Relaxed structures from a DFT study of Si on Ga's site at the Ga core of the 30° Shockley partial in GaAs (F-43m)

They can include metastable forms and reference structures, such as a clean host or a free molecule. Learned potentials proposed many of the starting structures, and made any amorphous part.

The defect in the dipole's cell (As288Ga287Si, net moment 1 μB), relaxed in r2SCAN:
576
Lattice="21.4436 -19.6645 0.9696 20.3312 19.6645 -0.8532 0 0 16.0337" pbc="T T T"
As 12.494 9.403 -0.365
Ga 28.727 10.224 -0.286
As 17.194 6.131 -0.189
As 24.149 6.125 -0.155
Ga 19.513 6.941 -0.155
Ga 26.453 6.943 -0.209
As 19.489 9.395 -0.166
As 26.428 9.391 -0.209
Ga 14.827 10.211 -0.237
Ga 21.805 10.209 -0.158
As 14.855 12.675 -0.209
As 21.807 12.663 -0.121
Ga 17.188 13.484 -0.132
Ga 24.119 13.479 -0.147
As 24.139 15.932 -0.07
Ga 15.214 0.407 0.038
As 17.248 15.941 -0.046
Ga 19.58 16.776 -0.015
As 12.968 -0.463 0.109
Ga 26.865 -2.857 0.231
Ga 12.991 -2.923 0.276
As 31.623 -3.591 0.387
Ga 10.737 -6.307 0.468
Ga 31.62 -6.081 0.493
As 10.76 -3.9 0.473
As 8.397 -7.01 0.6
Ga 6.107 -2.904 0.73
Ga 33.959 -2.831 0.87
As 6.139 -0.431 0.89
Ga 3.9 0.439 0.979
As 41.198 -0.424 1.108
Ga 38.92 0.419 1.164
As 4.22 2.883 1.21
As 34.117 -0.344 1.333
Ga 6.588 3.678 1.281
As 6.638 6.14 1.374
Ga 34.509 3.732 1.516
As 34.518 6.174 1.541
Ga 8.984 6.926 1.553
Ga 11.329 10.247 1.613
As 11.428 2.805 1.674
As 32.181 2.959 1.697
As 13.689 6.127 1.715
Ga 29.905 6.996 1.669
As 29.896 9.432 1.695
As 9.584 -0.627 1.771
Ga 13.744 3.668 1.79
Ga 27.664 3.692 1.845
As 27.618 6.142 1.789
Ga 16.016 6.943 1.8
Ga 22.989 6.941 1.85
As 16.001 9.402 1.781
As 22.962 9.392 1.842
Ga 18.326 10.212 1.837
Ga 25.272 10.207 1.805
As 25.267 12.656 1.839
As 18.436 2.857 1.902
As 25.376 2.859 1.905
Ga 20.743 3.673 1.913
As 20.68 6.125 1.857
As 18.34 12.669 1.875
Ga 20.661 13.487 1.895
As 23.224 -0.419 2.043
As 30.104 -0.366 1.954
Ga 11.775 0.387 2.044
Ga 25.52 0.409 2.002
As 20.708 15.943 1.98
Ga 23.025 16.775 1.963
As 16.301 -0.42 2.088
Ga 18.589 0.407 2.053
As 18.73 -16.784 2.212
Ga 21.047 -15.953 2.18
As 21.047 -3.686 2.187
Ga 16.416 -2.872 2.206
Ga 23.357 -2.87 2.189
As 21.11 -13.498 2.254
Ga 16.499 -12.678 2.314
Ga 23.432 -12.68 2.265
As 16.502 -10.228 2.335
As 23.456 -10.221 2.29
Ga 18.813 -9.409 2.291
Ga 25.782 -9.407 2.335
As 18.793 -6.957 2.272
As 25.779 -6.945 2.306
Ga 14.165 -6.163 2.343
Ga 21.104 -6.139 2.255
As 14.128 -3.713 2.291
As 28.069 -3.654 2.284
Ga 30.404 -2.826 2.339
Ga 28.107 -6.123 2.376
Ga 9.566 -3.016 2.408
Si 32.18 0.676 2.359
As 30.449 -10.259 2.48
Ga 11.884 -9.449 2.461
As 11.874 -7.014 2.485
As 32.794 -6.938 2.532
Ga 7.242 -6.199 2.621
As 7.256 -3.757 2.68
Ga 35.135 -6.154 2.751
As 35.188 -3.688 2.839
Ga 7.498 0.4 2.78
Ga 37.549 -2.893 2.937
As 2.811 -0.425 2.979
Ga 0.535 0.422 3.038
As 37.778 -0.437 3.148
Ga 35.516 0.393 3.282
As 7.803 2.821 3.271
As 35.63 2.868 3.477
Ga 10.18 3.587 3.607
As 10.165 6.074 3.586
Ga 33.382 6.995 3.566
As 12.496 9.405 3.645
Ga 31.056 3.851 3.711
As 31.053 6.26 3.674
Ga 12.494 6.928 3.694
Ga 28.739 10.228 3.72
As 14.934 2.853 3.836
As 28.82 2.876 3.843
As 17.191 6.128 3.821
Ga 26.459 6.956 3.8
As 19.491 9.396 3.843
As 26.433 9.404 3.799
Ga 14.826 10.22 3.772
As 14.847 12.686 3.802
As 21.914 2.855 3.929
Ga 17.253 3.672 3.886
Ga 24.212 3.676 3.905
As 24.156 6.129 3.852
Ga 19.511 6.941 3.855
Ga 21.808 10.214 3.851
As 21.819 12.669 3.887
Ga 17.181 13.488 3.882
Ga 24.134 13.491 3.861
As 24.181 15.947 3.933
As 26.639 -0.42 4.043
Ga 22.059 0.404 4.037
Ga 28.912 0.408 3.986
As 17.234 15.946 3.976
Ga 19.566 16.776 3.999
As 12.791 -0.441 4.131
As 19.767 -0.416 4.059
Ga 15.09 0.405 4.058
As 22.183 -16.782 4.177
Ga 17.598 -15.953 4.238
Ga 24.518 -15.955 4.192
As 17.579 -3.69 4.213
As 24.536 -3.688 4.217
Ga 19.878 -2.868 4.18
As 17.644 -13.499 4.303
As 24.586 -13.498 4.271
Ga 19.958 -12.679 4.267
Ga 26.922 -12.69 4.338
As 19.97 -10.224 4.293
Ga 22.288 -9.408 4.291
As 15.33 -6.963 4.339
As 22.271 -6.954 4.269
Ga 17.633 -6.141 4.276
Ga 24.591 -6.143 4.294
Ga 12.948 -2.891 4.28
Ga 26.852 -2.865 4.254
As 13.051 -10.239 4.441
As 26.953 -10.225 4.352
Ga 15.352 -9.409 4.35
As 29.3 -6.935 4.407
As 31.669 -3.595 4.408
Ga 29.287 -9.413 4.459
Ga 10.689 -6.157 4.475
Ga 31.631 -6.085 4.501
As 10.656 -3.697 4.477
As 8.393 -6.993 4.608
Ga 6.17 -2.896 4.733
As 6.379 -0.434 4.832
Ga 34.044 -2.861 4.856
Ga 4.071 0.412 4.939
Ga 32.264 0.657 4.869
As 41.147 -0.424 5.137
Ga 38.862 0.417 5.21
As 4.249 2.87 5.208
As 34.368 -0.438 5.274
Ga 6.607 3.662 5.277
As 6.65 6.13 5.37
Ga 34.518 3.769 5.493
As 34.538 6.202 5.548
As 32.234 2.977 5.629
Ga 8.991 6.921 5.557
Ga 11.329 10.248 5.623
As 11.4 2.799 5.691
As 13.683 6.119 5.728
Ga 29.902 7.007 5.711
As 29.893 9.442 5.715
Ga 13.726 3.654 5.806
Ga 27.653 3.698 5.835
As 27.614 6.148 5.799
Ga 16.01 6.94 5.809
As 15.999 9.4 5.787
Ga 18.326 10.211 5.844
Ga 25.27 10.207 5.816
As 30.249 -0.354 5.926
As 18.435 2.857 5.911
As 25.368 2.859 5.916
Ga 20.743 3.672 5.922
As 20.68 6.125 5.865
Ga 22.99 6.94 5.857
As 22.961 9.391 5.851
As 18.345 12.668 5.879
As 25.264 12.654 5.853
Ga 20.666 13.489 5.899
Ga 18.586 0.407 6.038
Ga 25.488 0.407 6.039
As 20.721 15.945 5.979
Ga 23.042 16.782 5.959
As 16.296 -0.418 6.059
As 23.2 -0.421 6.066
Ga 11.598 0.372 6.125
As 18.72 -16.786 6.228
Ga 21.04 -15.955 6.194
As 21.042 -3.685 6.2
Ga 16.403 -2.87 6.203
Ga 23.352 -2.871 6.201
As 21.106 -13.5 6.264
Ga 16.511 -12.659 6.322
Ga 23.429 -12.678 6.275
As 16.507 -10.213 6.347
As 23.454 -10.221 6.298
Ga 18.817 -9.401 6.302
Ga 25.782 -9.409 6.345
As 18.791 -6.95 6.285
As 25.779 -6.948 6.313
Ga 14.159 -6.152 6.342
Ga 21.102 -6.137 6.267
As 14.112 -3.702 6.282
As 28.078 -3.658 6.288
Ga 30.404 -2.795 6.32
Ga 11.878 -9.433 6.447
As 11.864 -6.996 6.445
Ga 28.107 -6.124 6.384
As 30.452 -10.263 6.488
As 32.792 -6.938 6.547
Ga 7.236 -6.196 6.639
Ga 9.535 -2.967 6.566
As 7.24 -3.761 6.719
Ga 35.131 -6.153 6.775
As 35.177 -3.691 6.882
As 2.872 -0.417 6.928
Ga 7.406 0.404 6.938
Ga 37.528 -2.879 6.961
As 9.578 -0.602 7.041
Ga 0.585 0.419 7.003
As 37.689 -0.416 7.202
Ga 35.4 0.456 7.344
As 7.767 2.836 7.298
As 35.6 2.909 7.486
Ga 10.155 3.582 7.622
As 10.158 6.071 7.599
Ga 33.374 7.001 7.572
Ga 31.078 3.726 7.679
As 31.075 6.177 7.674
Ga 12.487 6.927 7.703
As 12.495 9.404 7.654
Ga 28.726 10.235 7.731
As 14.94 2.846 7.844
As 28.808 2.889 7.835
As 17.193 6.132 7.829
Ga 26.453 6.947 7.813
As 26.428 9.395 7.809
Ga 14.828 10.213 7.781
As 14.855 12.676 7.811
Ga 29.002 0.45 7.906
As 21.91 2.852 7.94
Ga 17.249 3.677 7.893
Ga 24.21 3.675 7.917
As 24.15 6.126 7.863
Ga 19.512 6.942 7.863
As 19.489 9.397 7.852
Ga 21.806 10.213 7.86
As 21.811 12.667 7.897
Ga 17.188 13.488 7.885
Ga 24.123 13.489 7.871
As 24.156 15.942 7.948
As 26.706 -0.41 8.022
As 17.251 15.944 7.973
Ga 19.584 16.778 8.001
As 12.9 -0.435 8.112
As 19.728 -0.416 8.073
Ga 15.161 0.397 8.063
Ga 22.027 0.401 8.054
As 22.196 -16.785 8.178
Ga 24.53 -15.961 8.19
As 17.559 -3.683 8.221
As 24.543 -3.685 8.222
Ga 19.863 -2.867 8.189
Ga 17.584 -15.953 8.251
As 17.643 -13.498 8.312
As 24.592 -13.503 8.272
Ga 19.956 -12.68 8.277
Ga 26.929 -12.702 8.338
As 19.973 -10.224 8.3
Ga 22.289 -9.408 8.299
As 15.313 -6.955 8.347
As 22.275 -6.953 8.276
Ga 17.619 -6.135 8.286
Ga 24.594 -6.14 8.3
Ga 12.953 -2.89 8.291
Ga 26.86 -2.859 8.251
As 13.032 -10.218 8.447
As 26.954 -10.235 8.358
Ga 15.34 -9.404 8.359
As 29.295 -6.939 8.416
As 31.644 -3.588 8.41
Ga 29.286 -9.417 8.465
Ga 10.728 -6.254 8.49
Ga 31.622 -6.073 8.51
As 10.719 -3.848 8.495
As 8.398 -6.998 8.617
Ga 6.127 -2.875 8.751
Ga 33.999 -2.811 8.879
As 6.209 -0.41 8.921
Ga 3.953 0.422 8.987
As 41.21 -0.423 9.119
Ga 38.925 0.415 9.179
As 4.226 2.876 9.227
As 34.162 -0.368 9.301
Ga 6.59 3.671 9.293
As 6.641 6.135 9.388
Ga 34.489 3.756 9.526
As 34.53 6.193 9.554
Ga 8.986 6.921 9.567
Ga 11.327 10.249 9.631
As 11.415 2.794 9.697
As 32.192 2.994 9.689
As 13.685 6.123 9.734
Ga 29.909 6.998 9.686
As 29.895 9.435 9.709
Ga 13.727 3.661 9.806
As 27.622 6.138 9.804
Ga 16.011 6.943 9.818
As 15.998 9.402 9.8
Ga 25.27 10.207 9.823
As 18.429 2.855 9.92
As 25.38 2.857 9.921
Ga 20.739 3.67 9.932
Ga 27.672 3.685 9.864
As 20.678 6.123 9.875
Ga 22.989 6.939 9.868
As 22.961 9.39 9.86
Ga 18.324 10.214 9.854
As 18.339 12.672 9.893
As 25.265 12.655 9.857
Ga 20.661 13.49 9.912
As 9.512 -0.611 9.95
As 30.045 -0.409 9.958
Ga 25.52 0.406 10.016
As 20.711 15.946 9.998
Ga 23.031 16.779 9.978
As 16.272 -0.416 10.113
As 23.223 -0.42 10.056
Ga 11.697 0.364 10.092
Ga 18.569 0.405 10.074
As 18.729 -16.788 10.228
Ga 21.046 -15.958 10.196
As 21.044 -3.685 10.201
Ga 16.398 -2.867 10.225
Ga 23.354 -2.871 10.203
As 21.11 -13.503 10.269
Ga 16.503 -12.664 10.329
Ga 23.432 -12.686 10.28
As 16.506 -10.216 10.349
As 23.453 -10.229 10.305
Ga 18.815 -9.403 10.306
Ga 25.778 -9.418 10.349
As 18.792 -6.952 10.286
As 25.769 -6.96 10.321
Ga 21.103 -6.138 10.27
As 14.104 -3.695 10.305
As 28.051 -3.681 10.297
Ga 30.368 -2.824 10.332
Ga 14.153 -6.146 10.362
Ga 28.093 -6.139 10.391
Ga 32.169 0.654 10.38
As 30.45 -10.263 10.497
Ga 11.878 -9.43 10.48
As 11.861 -6.992 10.505
As 32.793 -6.936 10.55
Ga 9.548 -2.963 10.477
Ga 7.238 -6.196 10.641
As 7.252 -3.759 10.706
Ga 35.134 -6.153 10.773
As 35.189 -3.693 10.861
Ga 7.526 0.394 10.91
Ga 37.546 -2.891 10.956
As 2.83 -0.42 10.992
Ga 0.545 0.418 11.054
As 37.784 -0.437 11.168
Ga 35.508 0.371 11.265
As 7.782 2.834 11.304
As 35.617 2.857 11.478
Ga 10.157 3.581 11.618
As 10.162 6.07 11.608
Ga 33.381 6.997 11.575
Ga 31.078 3.852 11.699
As 31.053 6.262 11.695
Ga 12.489 6.926 11.711
As 12.494 9.405 11.663
Ga 28.741 10.218 11.74
As 17.187 6.124 11.837
Ga 26.463 6.953 11.815
As 26.433 9.4 11.815
Ga 14.824 10.221 11.792
As 14.844 12.688 11.825
As 14.924 2.845 11.853
As 21.916 2.853 11.945
As 28.839 2.864 11.852
Ga 17.245 3.668 11.904
Ga 24.215 3.672 11.92
As 24.159 6.125 11.869
Ga 19.507 6.938 11.871
As 19.488 9.393 11.859
Ga 21.805 10.211 11.867
As 21.815 12.667 11.904
Ga 17.178 13.489 11.9
Ga 24.13 13.489 11.878
Ga 28.906 0.385 11.978
As 17.23 15.947 11.996
As 24.174 15.945 11.955
Ga 19.561 16.777 12.016
As 19.771 -0.417 12.071
As 26.629 -0.423 12.064
Ga 15.063 0.397 12.098
Ga 22.066 0.403 12.053
As 22.183 -16.784 12.194
Ga 17.58 -15.96 12.249
Ga 24.518 -15.958 12.204
As 17.578 -3.69 12.224
As 24.531 -3.694 12.231
Ga 19.878 -2.868 12.195
As 12.751 -0.439 12.193
As 17.643 -13.504 12.315
As 24.586 -13.501 12.287
Ga 19.956 -12.683 12.281
Ga 26.921 -12.691 12.35
As 19.969 -10.227 12.307
Ga 22.286 -9.412 12.305
As 15.33 -6.961 12.349
As 22.268 -6.957 12.284
Ga 17.633 -6.14 12.291
Ga 24.588 -6.148 12.308
Ga 12.939 -2.886 12.311
Ga 26.844 -2.868 12.262
As 26.952 -10.227 12.368
Ga 15.352 -9.406 12.364
As 29.298 -6.938 12.421
As 31.656 -3.586 12.411
As 13.052 -10.236 12.451
Ga 29.286 -9.414 12.473
Ga 10.685 -6.155 12.513
Ga 31.626 -6.072 12.513
As 10.647 -3.694 12.529
As 8.392 -7.002 12.626
Ga 6.162 -2.904 12.752
Ga 34.034 -2.851 12.87
As 6.342 -0.439 12.9
Ga 32.249 0.647 12.86
Ga 4.046 0.416 12.985
As 41.141 -0.422 13.154
Ga 38.852 0.415 13.228
As 4.241 2.875 13.229
As 34.364 -0.435 13.29
Ga 6.594 3.682 13.292
As 6.643 6.143 13.392
Ga 34.509 3.762 13.494
As 32.231 2.968 13.642
As 34.539 6.196 13.556
Ga 8.987 6.926 13.572
Ga 11.327 10.251 13.639
As 11.38 2.779 13.719
As 13.675 6.108 13.745
Ga 29.908 6.992 13.732
As 29.897 9.429 13.737
Ga 13.717 3.64 13.821
Ga 27.662 3.692 13.831
As 27.617 6.142 13.814
Ga 16.005 6.931 13.825
As 15.996 9.393 13.804
Ga 25.269 10.201 13.831
As 30.241 -0.354 13.945
As 18.438 2.855 13.925
As 25.374 2.857 13.932
Ga 20.746 3.671 13.937
As 20.68 6.123 13.881
Ga 22.991 6.937 13.871
As 22.96 9.388 13.866
Ga 18.323 10.206 13.86
As 25.26 12.648 13.869
As 18.341 12.663 13.896
Ga 20.662 13.485 13.916
As 20.712 15.941 13.996
Ga 23.029 16.779 13.976
As 16.316 -0.425 14.07
As 23.209 -0.422 14.088
Ga 18.601 0.406 14.052
Ga 25.498 0.405 14.06
As 18.713 -16.787 14.241
Ga 21.034 -15.956 14.208
As 21.045 -3.687 14.215
Ga 16.416 -2.877 14.221
Ga 23.355 -2.872 14.216
As 21.103 -13.501 14.28
Ga 16.51 -12.663 14.332
Ga 23.426 -12.679 14.29
As 23.452 -10.223 14.314
Ga 18.818 -9.403 14.316
As 18.794 -6.953 14.299
As 25.776 -6.95 14.329
Ga 21.104 -6.139 14.282
As 14.126 -3.715 14.293
As 28.07 -3.663 14.298
Ga 30.388 -2.787 14.319
Ga 11.619 0.369 14.252
As 16.509 -10.216 14.36
Ga 25.779 -9.411 14.359
Ga 14.168 -6.165 14.359
Ga 28.103 -6.127 14.395
As 30.45 -10.259 14.505
Ga 11.884 -9.453 14.462
As 11.876 -7.019 14.46
As 32.789 -6.933 14.56
Ga 9.53 -3.015 14.635
Ga 7.234 -6.215 14.653
As 7.228 -3.777 14.74
Ga 35.126 -6.145 14.797
As 35.165 -3.676 14.904
Ga 37.521 -2.877 14.98
As 2.84 -0.418 14.957
Ga 0.561 0.422 15.025
Ga 7.337 0.424 14.99
As 37.674 -0.415 15.237
As 9.513 -0.621 15.261
Ga 35.38 0.465 15.338
As 7.755 2.847 15.315
As 35.595 2.91 15.495
Ga 10.149 3.593 15.642
As 10.154 6.077 15.617
Ga 33.379 6.985 15.582
Ga 31.078 3.704 15.669
As 31.081 6.157 15.706
Ga 12.487 6.926 15.719
Ga 29.016 0.463 15.899
As 14.948 2.848 15.859
As 28.803 2.896 15.851
Ga 17.259 3.678 15.908
Ga 24.213 3.675 15.928
As 21.913 2.852 15.955
As 19.741 -0.418 16.088
As 26.725 -0.408 16.056
Ga 22.036 0.4 16.071
As 22.189 -16.783 16.196
Ga 24.522 -15.955 16.207
As 17.571 -3.691 16.237
As 24.547 -3.682 16.241
Ga 19.872 -2.869 16.205
Ga 17.586 -15.954 16.267
As 17.639 -13.499 16.327
As 24.588 -13.498 16.29
Ga 19.955 -12.68 16.293
As 19.972 -10.225 16.317
Ga 22.29 -9.407 16.316
As 22.277 -6.952 16.294
Ga 17.627 -6.143 16.302
Ga 24.597 -6.138 16.317
Ga 26.923 -12.694 16.359
As 26.952 -10.228 16.377
Ga 15.344 -9.416 16.374
As 15.322 -6.967 16.363
As 29.292 -6.936 16.431
As 13.037 -10.236 16.464
Ga 29.284 -9.414 16.483
